Relaxed structures from a DFT study of Na on Zn's site at the I2 stacking fault on (0001) in ZnO (P63mc)

They can include metastable forms and reference structures, such as a clean host or a free molecule. Learned potentials proposed many of the starting structures, and made any amorphous part.

A guest at one site (NaO120Zn119, charge -1), relaxed in r2SCAN:
240
Lattice="9.7068 -5.6042 0 0 11.2085 0 -1.6178 -0.934 26.0828" pbc="T T T"
O 4.854 -2.801 1.955
O 8.09 -2.802 1.953
O 0 0 1.954
O 3.236 0.001 1.953
O 6.471 0 1.953
O 1.619 2.803 1.953
O 4.853 2.802 1.951
O 8.089 2.802 1.955
O 0.001 5.604 1.955
O 3.236 5.604 1.953
O 6.471 5.604 1.955
O 1.618 8.407 1.953
Zn 6.472 -3.736 2.588
Zn 1.618 -0.934 2.588
Zn 4.854 -0.934 2.59
Zn 8.089 -0.934 2.587
Zn 0 1.869 2.588
Zn 3.236 1.869 2.588
Zn 6.47 1.868 2.588
Zn 1.618 4.67 2.59
Zn 4.853 4.669 2.588
Zn 8.089 4.67 2.589
Zn 0.001 7.473 2.588
Zn 3.236 7.472 2.587
O 6.473 -3.736 4.557
O 1.618 -0.934 4.558
O 4.855 -0.934 4.56
O 8.09 -0.935 4.557
O 0 1.869 4.558
O 3.237 1.869 4.558
O 6.47 1.869 4.557
O 1.618 4.672 4.56
O 4.853 4.669 4.557
O 8.088 4.67 4.56
O 0.001 7.474 4.557
O 3.235 7.474 4.557
Zn 4.854 -2.804 5.199
Zn 8.089 -2.801 5.203
Zn 0 0.001 5.198
Zn 3.236 0.001 5.198
Zn 6.474 0.001 5.199
Zn 1.618 2.802 5.198
Zn 4.854 2.803 5.204
Zn 8.089 2.8 5.199
Zn -0.002 5.606 5.199
Zn 3.238 5.607 5.199
Zn 6.469 5.605 5.199
Zn 1.618 8.406 5.203
O 4.855 -2.809 7.164
O 8.088 -2.801 7.169
O -0.001 0 7.163
O 3.237 0 7.163
O 6.478 0.002 7.164
O 1.618 2.804 7.163
O 4.854 2.803 7.17
O 8.087 2.796 7.164
O -0.005 5.61 7.164
O 3.241 5.61 7.164
O 6.464 5.607 7.164
O 1.618 8.406 7.169
Zn 6.473 -3.737 7.821
Zn 1.618 -0.932 7.815
Zn 4.858 -0.936 7.798
Zn 8.091 -0.934 7.821
Zn 0.002 1.868 7.815
Zn 3.234 1.868 7.815
Zn 6.47 1.867 7.821
Zn 1.618 4.676 7.798
Zn 4.852 4.67 7.821
Zn 8.084 4.668 7.797
Zn 0 7.475 7.821
Zn 3.236 7.475 7.821
O 6.479 -3.742 9.786
O 1.619 -0.93 9.774
O 4.878 -0.947 9.751
O 8.098 -0.936 9.787
O 0.004 1.867 9.774
O 3.234 1.867 9.774
O 6.465 1.863 9.787
O 1.619 4.699 9.751
O 4.846 4.668 9.787
O 8.066 4.657 9.751
O -0.001 7.482 9.786
O 3.238 7.482 9.787
Zn 4.861 -2.797 10.432
Zn 8.1 -2.807 10.435
Zn -0.015 -0.008 10.427
Zn 3.252 -0.009 10.427
Zn 6.472 -0.008 10.432
Zn 1.619 2.821 10.427
Zn 4.844 2.797 10.436
Zn 8.083 2.807 10.432
Zn 0.008 5.608 10.432
Zn 3.229 5.608 10.432
Zn 6.473 5.597 10.432
Zn 1.619 8.419 10.436
O -0.162 -0.094 12.34
O 3.4 -0.094 12.341
O 1.619 2.991 12.341
O 4.876 -2.824 12.404
O 8.085 -2.799 12.412
O 6.503 -0.007 12.405
O 4.86 2.805 12.412
O 8.068 2.78 12.404
O -0.008 5.635 12.405
O 3.245 5.635 12.404
O 6.442 5.597 12.404
O 1.619 8.401 12.412
Zn 8.079 -4.678 13.03
Zn 3.25 -1.874 13.03
Zn 6.469 -1.865 13.038
Zn 4.866 0.926 13.03
Zn 6.476 3.739 13.038
Zn 0.002 3.75 13.03
Zn 3.236 3.751 13.03
Zn 1.619 6.534 13.038
Zn -0.012 9.335 13.03
Na 1.619 0.934 13.067
Zn 8.09 0.934 13.05
Zn 4.855 6.539 13.05
O 8.081 -4.661 15.029
O 3.234 -1.881 15.029
O 6.462 -1.862 15.029
O 4.865 0.943 15.029
O 8.091 0.934 15.038
O -0.011 3.74 15.029
O 3.25 3.74 15.029
O 6.483 3.742 15.029
O 1.619 6.527 15.029
O 4.855 6.538 15.038
O 0.004 9.327 15.029
O 1.619 0.934 15.273
Zn 6.47 -3.729 15.649
Zn 4.84 -0.925 15.641
Zn 8.083 -0.935 15.649
Zn 6.475 1.875 15.649
Zn 1.619 4.653 15.64
Zn 4.862 4.669 15.649
Zn 8.106 4.679 15.64
Zn 0.006 7.467 15.649
Zn 3.233 7.467 15.649
Zn 1.619 -0.942 15.669
Zn -0.005 1.872 15.669
Zn 3.244 1.872 15.669
O 6.467 -3.734 17.636
O 4.854 -0.934 17.631
O 8.085 -0.931 17.636
O 6.477 1.87 17.636
O 1.619 4.67 17.631
O 4.858 4.673 17.636
O 8.09 4.67 17.631
O 0 7.467 17.636
O 3.237 7.467 17.636
O 1.618 -0.963 17.672
O -0.024 1.882 17.672
O 3.261 1.882 17.672
Zn 6.47 -1.867 18.249
Zn 1.618 0.934 18.197
Zn 6.473 3.737 18.249
Zn 1.618 6.537 18.249
Zn 8.08 -4.674 18.258
Zn 3.244 -1.875 18.258
Zn 4.863 0.931 18.258
Zn 8.09 0.934 18.252
Zn -0.001 3.746 18.258
Zn 3.238 3.746 18.259
Zn 4.854 6.538 18.252
Zn -0.007 9.334 18.259
O 8.084 -4.673 20.244
O 3.242 -1.872 20.244
O 6.472 -1.868 20.235
O 1.619 0.934 20.211
O 4.86 0.931 20.244
O 8.09 0.934 20.237
O 0 3.743 20.244
O 3.237 3.743 20.244
O 6.472 3.736 20.235
O 1.619 6.539 20.235
O 4.854 6.538 20.237
O -0.005 9.337 20.244
Zn 1.618 -0.927 20.836
Zn 0.006 1.865 20.836
Zn 3.231 1.865 20.836
Zn 6.47 -3.734 20.857
Zn 4.856 -0.935 20.858
Zn 8.087 -0.933 20.856
Zn 6.474 1.87 20.856
Zn 1.618 4.672 20.858
Zn 4.857 4.671 20.856
Zn 8.088 4.669 20.858
Zn 0.001 7.47 20.857
Zn 3.236 7.47 20.856
O 6.471 -3.735 22.838
O 1.618 -0.933 22.824
O 4.855 -0.934 22.839
O 8.088 -0.934 22.838
O 0.001 1.868 22.824
O 3.235 1.868 22.824
O 6.473 1.869 22.838
O 1.618 4.671 22.839
O 4.856 4.671 22.838
O 8.089 4.67 22.839
O 0.001 7.471 22.838
O 3.236 7.471 22.838
Zn 1.618 0.934 23.449
Zn 8.093 -4.668 23.453
Zn 3.233 -1.867 23.453
Zn 6.472 -1.868 23.461
Zn 4.851 0.936 23.453
Zn 8.09 0.934 23.46
Zn 0 3.733 23.453
Zn 3.237 3.733 23.453
Zn 6.472 3.736 23.461
Zn 1.619 6.538 23.461
Zn 4.854 6.538 23.46
Zn 0.004 9.342 23.453
O 8.091 -4.67 25.433
O 3.235 -1.867 25.432
O 6.472 -1.868 25.438
O 1.618 0.934 25.429
O 4.853 0.935 25.432
O 8.089 0.934 25.437
O 0 3.735 25.432
O 3.236 3.736 25.432
O 6.472 3.736 25.438
O 1.618 6.539 25.438
O 4.854 6.538 25.437
O 0.001 9.341 25.433
Zn 3.236 -3.734 26.063
Zn 6.473 -3.737 26.063
Zn -1.616 -0.933 26.062
Zn 1.618 -0.933 26.062
Zn 4.853 -0.933 26.061
Zn 0.002 1.868 26.062
Zn 3.235 1.868 26.06
Zn 6.47 1.867 26.064
Zn -1.616 4.67 26.063
Zn 1.618 4.669 26.061
Zn 4.853 4.67 26.064
Zn 0 7.474 26.062

A guest at one site (NaO120Zn119, charge -1), relaxed in r2SCAN:
240
Lattice="9.7068 -5.6042 0 0 11.2085 0 -1.6178 -0.934 26.0828" pbc="T T T"
O 4.853 -2.801 1.949
O 4.855 2.803 1.949
O 0 5.603 1.949
O 8.09 -2.802 1.954
O 0.001 0 1.952
O 3.236 -0.001 1.953
O 6.472 0 1.952
O 1.617 2.802 1.953
O 8.089 2.803 1.954
O 3.236 5.604 1.952
O 6.472 5.603 1.954
O 1.619 8.407 1.954
Zn 6.47 -3.735 2.59
Zn 1.617 -0.933 2.596
Zn 4.855 -0.935 2.594
Zn 8.09 -0.932 2.594
Zn 0 1.867 2.596
Zn 3.238 1.869 2.59
Zn 6.47 1.868 2.594
Zn 1.618 4.672 2.594
Zn 4.853 4.669 2.594
Zn 8.091 4.671 2.596
Zn 0 7.47 2.59
Zn 3.238 7.472 2.594
O 6.467 -3.733 4.554
O 1.617 -0.933 4.562
O 4.857 -0.937 4.559
O 8.091 -0.93 4.56
O 0.001 1.866 4.562
O 3.241 1.871 4.554
O 6.468 1.867 4.559
O 1.618 4.674 4.559
O 4.851 4.667 4.56
O 8.092 4.671 4.562
O 0.001 7.467 4.554
O 3.24 7.471 4.559
Zn 4.854 -2.802 5.216
Zn 8.086 -2.801 5.199
Zn 0.001 0 5.224
Zn 3.239 0.003 5.199
Zn 6.472 0 5.212
Zn 1.622 2.803 5.199
Zn 4.855 2.802 5.216
Zn 8.091 2.799 5.199
Zn 0.001 5.604 5.216
Zn 3.236 5.604 5.212
Zn 6.469 5.607 5.199
Zn 1.618 8.403 5.199
O 4.848 -2.799 7.181
O 8.073 -2.796 7.156
O 0.001 0 7.187
O 3.249 0.011 7.156
O 6.472 0 7.175
O 1.635 2.808 7.156
O 4.86 2.805 7.181
O 8.093 2.785 7.156
O 0.001 5.598 7.181
O 3.236 5.604 7.175
O 6.459 5.616 7.156
O 1.615 8.389 7.156
Zn 6.472 -3.736 7.823
Zn 1.632 -0.942 7.819
Zn 4.85 -0.928 7.827
Zn 8.087 -0.94 7.827
Zn 0.001 1.884 7.819
Zn 3.236 1.868 7.823
Zn 6.479 1.869 7.827
Zn 1.621 4.664 7.827
Zn 4.858 4.676 7.827
Zn 8.076 4.662 7.819
Zn 0.001 7.472 7.823
Zn 3.229 7.473 7.827
O 1.793 -1.035 9.727
O 0.001 2.069 9.727
O 7.915 4.569 9.727
O 6.465 -3.732 9.796
O 4.885 -0.938 9.794
O 8.078 -0.905 9.794
O 6.453 1.843 9.794
O 3.243 1.872 9.796
O 1.631 4.699 9.794
O 4.823 4.666 9.794
O 3.255 7.447 9.794
O 0.001 7.464 9.796
Zn 4.847 -2.798 10.42
Zn 8.087 -2.789 10.421
Na 0 0 10.414
Zn 3.249 -0.005 10.421
Zn 6.472 0 10.442
Zn 1.621 2.815 10.421
Zn 4.861 2.806 10.42
Zn 8.079 2.793 10.421
Zn 0.001 5.596 10.42
Zn 3.236 5.604 10.442
Zn 6.459 5.6 10.421
Zn 1.629 8.398 10.421
O 4.841 -2.795 12.412
O 8.074 -2.8 12.418
O 3.245 0.011 12.418
O 6.471 0 12.429
O 1.633 2.804 12.418
O 4.866 2.809 12.412
O 8.094 2.788 12.418
O 0 5.59 12.412
O 3.236 5.604 12.429
O 6.462 5.616 12.418
O 1.612 8.392 12.418
O 0 0 12.618
Zn 3.219 -1.859 13.025
Zn 6.461 -1.871 13.037
Zn 4.856 0.944 13.037
Zn 8.096 0.926 13.037
Zn 0 3.717 13.025
Zn 3.246 3.733 13.037
Zn 6.488 3.746 13.025
Zn 1.611 6.531 13.037
Zn 4.851 6.548 13.037
Zn 8.091 -4.672 13.055
Zn 1.616 0.933 13.055
Zn 0 9.342 13.055
O 3.229 -1.865 15.022
O 6.461 -1.865 15.03
O 4.861 0.94 15.03
O 8.09 0.923 15.03
O -0.001 3.729 15.022
O 3.245 3.74 15.03
O 6.477 3.739 15.022
O 1.616 6.527 15.03
O 4.844 6.545 15.03
O 8.067 -4.658 15.066
O 1.639 0.946 15.066
O -0.001 9.315 15.066
Zn 1.609 -0.929 15.641
Zn 4.844 -0.928 15.64
Zn 8.088 -0.946 15.64
Zn 0 1.858 15.642
Zn 6.481 1.873 15.64
Zn 1.618 4.658 15.64
Zn 4.862 4.676 15.64
Zn 8.097 4.675 15.641
Zn 3.225 7.477 15.64
Zn 6.455 -3.728 15.658
Zn 3.251 1.877 15.658
Zn 0 7.454 15.658
O 6.463 -3.733 17.642
O 1.618 -0.935 17.633
O 4.85 -0.932 17.627
O 8.087 -0.937 17.627
O -0.001 1.868 17.633
O 3.242 1.872 17.642
O 6.473 1.868 17.627
O 1.618 4.667 17.627
O 4.855 4.672 17.627
O 8.087 4.669 17.633
O -0.001 7.463 17.642
O 3.232 7.473 17.627
Zn 8.086 -4.67 18.242
Zn 3.234 -1.868 18.246
Zn 6.468 -1.864 18.249
Zn 1.619 0.935 18.242
Zn 4.858 0.934 18.249
Zn 8.086 0.929 18.249
Zn -0.001 3.734 18.246
Zn 3.238 3.74 18.249
Zn 6.471 3.736 18.246
Zn 1.619 6.533 18.249
Zn 4.847 6.538 18.249
Zn -0.001 9.338 18.242
O 8.088 -4.67 20.227
O 3.236 -1.869 20.229
O 6.47 -1.867 20.231
O 1.618 0.934 20.227
O 4.855 0.933 20.231
O 8.087 0.932 20.231
O -0.001 3.737 20.229
O 3.236 3.738 20.231
O 6.47 3.735 20.229
O 1.618 6.537 20.231
O 4.851 6.538 20.231
O -0.001 9.339 20.227
Zn 6.47 -3.737 20.848
Zn 1.616 -0.934 20.847
Zn -0.001 1.867 20.847
Zn 3.235 1.868 20.849
Zn 8.089 4.67 20.848
Zn -0.001 7.472 20.848
Zn 4.852 -0.934 20.853
Zn 8.089 -0.935 20.853
Zn 6.471 1.869 20.853
Zn 1.617 4.669 20.853
Zn 4.854 4.67 20.853
Zn 3.234 7.473 20.853
O 6.47 -3.737 22.827
O 1.617 -0.934 22.826
O 4.852 -0.934 22.83
O 8.089 -0.934 22.831
O -0.001 1.867 22.826
O 3.235 1.868 22.828
O 6.471 1.868 22.83
O 1.617 4.67 22.83
O 4.853 4.67 22.83
O 8.089 4.67 22.827
O -0.001 7.472 22.827
O 3.235 7.472 22.831
Zn 8.089 -4.67 23.455
Zn 3.234 -1.867 23.457
Zn 6.47 -1.869 23.457
Zn 1.617 0.934 23.455
Zn 4.853 0.934 23.457
Zn 8.089 0.934 23.458
Zn 0 3.734 23.457
Zn 3.235 3.736 23.457
Zn 6.472 3.737 23.458
Zn 1.616 6.538 23.457
Zn 4.854 6.538 23.458
Zn -0.001 9.34 23.455
O 8.089 -4.67 25.43
O 3.235 -1.867 25.43
O 6.471 -1.869 25.43
O 1.617 0.934 25.43
O 4.854 0.934 25.43
O 8.089 0.935 25.432
O 0 3.735 25.43
O 3.236 3.737 25.43
O 6.471 3.736 25.432
O 1.617 6.538 25.43
O 4.854 6.538 25.432
O 0 9.34 25.43
Zn 6.472 -3.736 26.067
Zn -1.617 -0.934 26.065
Zn 1.617 -0.934 26.066
Zn 4.853 -0.934 26.065
Zn 8.089 -0.935 26.063
Zn 0 1.868 26.066
Zn 3.236 1.868 26.063
Zn 6.471 1.868 26.067
Zn 1.618 4.67 26.065
Zn 4.853 4.67 26.067
Zn 0 7.473 26.067
Zn 3.235 7.473 26.063

A guest at one site (NaO120Zn119, charge -1), relaxed in r2SCAN:
240
Lattice="9.7068 -5.6042 0 0 11.2085 0 -1.6178 -0.934 26.0828" pbc="T T T"
O 4.854 -2.802 1.962
O 8.09 -2.802 1.961
O 0 0 1.962
O 3.236 0.001 1.956
O 6.472 0.001 1.956
O 1.619 2.802 1.956
O 4.854 2.802 1.953
O 8.088 2.802 1.956
O 0 5.604 1.962
O 3.237 5.604 1.956
O 6.471 5.603 1.956
O 1.619 8.406 1.961
Zn 6.472 -3.738 2.586
Zn 1.619 -0.934 2.587
Zn 4.854 -0.933 2.585
Zn 8.088 -0.934 2.588
Zn 0.001 1.869 2.587
Zn 3.237 1.869 2.584
Zn 6.471 1.868 2.585
Zn 1.62 4.67 2.585
Zn 4.854 4.669 2.585
Zn 8.088 4.669 2.586
Zn -0.001 7.473 2.586
Zn 3.236 7.471 2.588
O 6.472 -3.737 4.56
O 1.618 -0.934 4.562
O 4.855 -0.934 4.56
O 8.09 -0.934 4.562
O 0 1.868 4.562
O 3.237 1.868 4.558
O 6.472 1.868 4.56
O 1.619 4.671 4.56
O 4.854 4.671 4.56
O 8.089 4.67 4.561
O 0 7.473 4.56
O 3.236 7.473 4.562
Zn 4.855 -2.802 5.195
Zn 8.089 -2.803 5.196
Zn 0 -0.001 5.196
Zn 3.237 0 5.194
Zn 6.472 0 5.197
Zn 1.619 2.802 5.194
Zn 4.854 2.802 5.194
Zn 8.09 2.802 5.196
Zn 0.001 5.605 5.195
Zn 3.237 5.605 5.197
Zn 6.472 5.605 5.196
Zn 1.617 8.406 5.196
O 4.857 -2.803 7.165
O 8.087 -2.804 7.166
O -0.001 -0.001 7.167
O 3.236 0 7.163
O 6.473 -0.001 7.167
O 1.618 2.802 7.163
O 4.854 2.802 7.163
O 8.091 2.8 7.166
O 0.001 5.607 7.165
O 3.236 5.606 7.167
O 6.471 5.607 7.166
O 1.616 8.405 7.166
Zn 6.472 -3.736 7.816
Zn 1.619 -0.935 7.805
Zn 4.854 -0.935 7.805
Zn 8.093 -0.936 7.806
Zn 0 1.869 7.805
Zn 3.236 1.868 7.804
Zn 6.472 1.869 7.806
Zn 1.617 4.67 7.805
Zn 4.855 4.67 7.806
Zn 8.086 4.668 7.806
Zn 0 7.472 7.816
Zn 3.236 7.476 7.806
O 6.472 -3.736 9.785
O 1.618 -0.934 9.77
O 4.854 -0.935 9.77
O 8.1 -0.94 9.771
O 0 1.868 9.77
O 3.236 1.868 9.768
O 6.472 1.868 9.77
O 1.618 4.671 9.77
O 4.854 4.671 9.77
O 8.079 4.664 9.771
O 0.001 7.472 9.785
O 3.236 7.485 9.771
Zn 4.854 -2.798 10.432
Zn 8.094 -2.804 10.432
Zn -0.006 -0.004 10.406
Zn 3.236 0.001 10.42
Zn 6.478 -0.004 10.406
Zn 1.62 2.802 10.42
Zn 4.853 2.801 10.421
Zn 8.085 2.8 10.432
Zn 0.004 5.602 10.432
Zn 3.236 5.612 10.406
Zn 6.468 5.602 10.432
Zn 1.619 8.411 10.432
O 4.855 -2.792 12.402
O 8.098 -2.808 12.402
O -0.024 -0.014 12.363
O 3.236 0.003 12.384
O 6.496 -0.014 12.364
O 1.621 2.801 12.384
O 4.852 2.801 12.384
O 8.081 2.796 12.402
O 0.01 5.6 12.402
O 3.236 5.633 12.364
O 6.462 5.6 12.402
O 1.617 8.417 12.402
Zn 8.089 -4.679 13.046
Zn 6.48 -1.864 13.047
Zn 1.603 0.925 13.037
Zn 4.869 0.925 13.037
Zn 8.09 0.925 13.047
Zn 3.236 3.754 13.037
Zn 1.626 6.543 13.047
Zn 4.846 6.543 13.047
Zn -0.007 9.345 13.046
Zn 3.236 -1.854 13.053
Zn 0.013 3.729 13.053
Zn 6.459 3.729 13.053
O 8.057 -4.68 15.019
O 3.236 -1.869 15.03
O 6.496 -1.891 15.019
O 1.457 0.841 14.95
O 5.014 0.841 14.951
O 8.121 0.924 15.019
O 0 3.736 15.03
O 6.472 3.736 15.03
O 3.236 3.922 14.951
O 1.611 6.571 15.019
O 4.861 6.571 15.019
O -0.024 9.318 15.019
Zn 1.601 -0.937 15.642
Zn 4.871 -0.937 15.642
Zn -0.011 1.854 15.642
Zn 6.483 1.854 15.642
Zn 1.624 4.687 15.642
Zn 4.848 4.687 15.642
Zn 6.472 -3.736 15.663
Zn 8.09 -0.934 15.652
Na 3.235 1.868 15.675
Zn 8.089 4.67 15.652
Zn 0 7.472 15.663
Zn 3.236 7.473 15.652
O 6.472 -3.736 17.646
O 1.611 -0.941 17.635
O 4.861 -0.941 17.635
O 8.093 -0.936 17.638
O -0.009 1.865 17.635
O 6.482 1.865 17.635
O 1.616 4.68 17.635
O 4.856 4.68 17.635
O 8.086 4.668 17.637
O 0.001 7.472 17.646
O 3.236 7.476 17.637
O 3.236 1.868 17.875
Zn 3.236 -1.858 18.247
Zn 0.009 3.731 18.247
Zn 6.463 3.731 18.247
Zn 8.089 -4.673 18.256
Zn 6.475 -1.867 18.257
Zn 1.611 0.93 18.269
Zn 4.861 0.93 18.269
Zn 8.09 0.931 18.257
Zn 3.236 3.744 18.269
Zn 1.621 6.54 18.257
Zn 4.852 6.54 18.257
Zn -0.003 9.341 18.257
O 8.085 -4.671 20.243
O 3.236 -1.87 20.238
O 6.475 -1.871 20.243
O 8.094 0.933 20.243
O -0.001 3.737 20.238
O 6.474 3.737 20.238
O 1.617 6.543 20.243
O 4.855 6.543 20.243
O -0.003 9.337 20.243
O 1.593 0.92 20.274
O 4.879 0.92 20.274
O 3.236 3.765 20.274
Zn 3.236 1.868 20.798
Zn 6.472 -3.736 20.859
Zn 1.618 -0.943 20.864
Zn 4.855 -0.943 20.864
Zn 8.09 -0.934 20.856
Zn -0.007 1.872 20.864
Zn 6.48 1.872 20.864
Zn 1.611 4.675 20.864
Zn 4.861 4.675 20.864
Zn 8.09 4.67 20.856
Zn 0.001 7.472 20.859
Zn 3.236 7.472 20.856
O 6.472 -3.736 22.844
O 1.618 -0.941 22.85
O 4.854 -0.941 22.849
O 8.089 -0.934 22.842
O -0.005 1.871 22.85
O 3.236 1.868 22.814
O 6.477 1.871 22.85
O 1.613 4.674 22.849
O 4.859 4.674 22.85
O 8.09 4.671 22.842
O 0.001 7.472 22.844
O 3.236 7.471 22.842
Zn 1.625 0.938 23.441
Zn 4.848 0.938 23.441
Zn 3.236 3.729 23.441
Zn 8.088 -4.672 23.463
Zn 3.236 -1.87 23.464
Zn 6.474 -1.869 23.463
Zn 8.091 0.933 23.463
Zn -0.001 3.737 23.464
Zn 6.474 3.737 23.464
Zn 1.619 6.54 23.463
Zn 4.853 6.54 23.463
Zn -0.001 9.34 23.463
O 8.089 -4.671 25.444
O 3.236 -1.869 25.446
O 6.473 -1.868 25.444
O 1.619 0.935 25.43
O 4.853 0.934 25.43
O 8.091 0.933 25.444
O 0 3.737 25.446
O 3.236 3.735 25.43
O 6.473 3.737 25.445
O 1.619 6.54 25.444
O 4.854 6.54 25.444
O -0.001 9.34 25.444
Zn 3.236 -3.736 26.067
Zn 6.472 -3.736 26.066
Zn 1.618 -0.931 26.059
Zn 4.854 -0.93 26.059
Zn 0.004 1.866 26.059
Zn 3.236 1.868 26.055
Zn 6.469 1.866 26.059
Zn -1.617 4.67 26.067
Zn 1.622 4.669 26.059
Zn 4.851 4.669 26.059
Zn 0.001 7.472 26.066
Zn -1.618 10.274 26.068
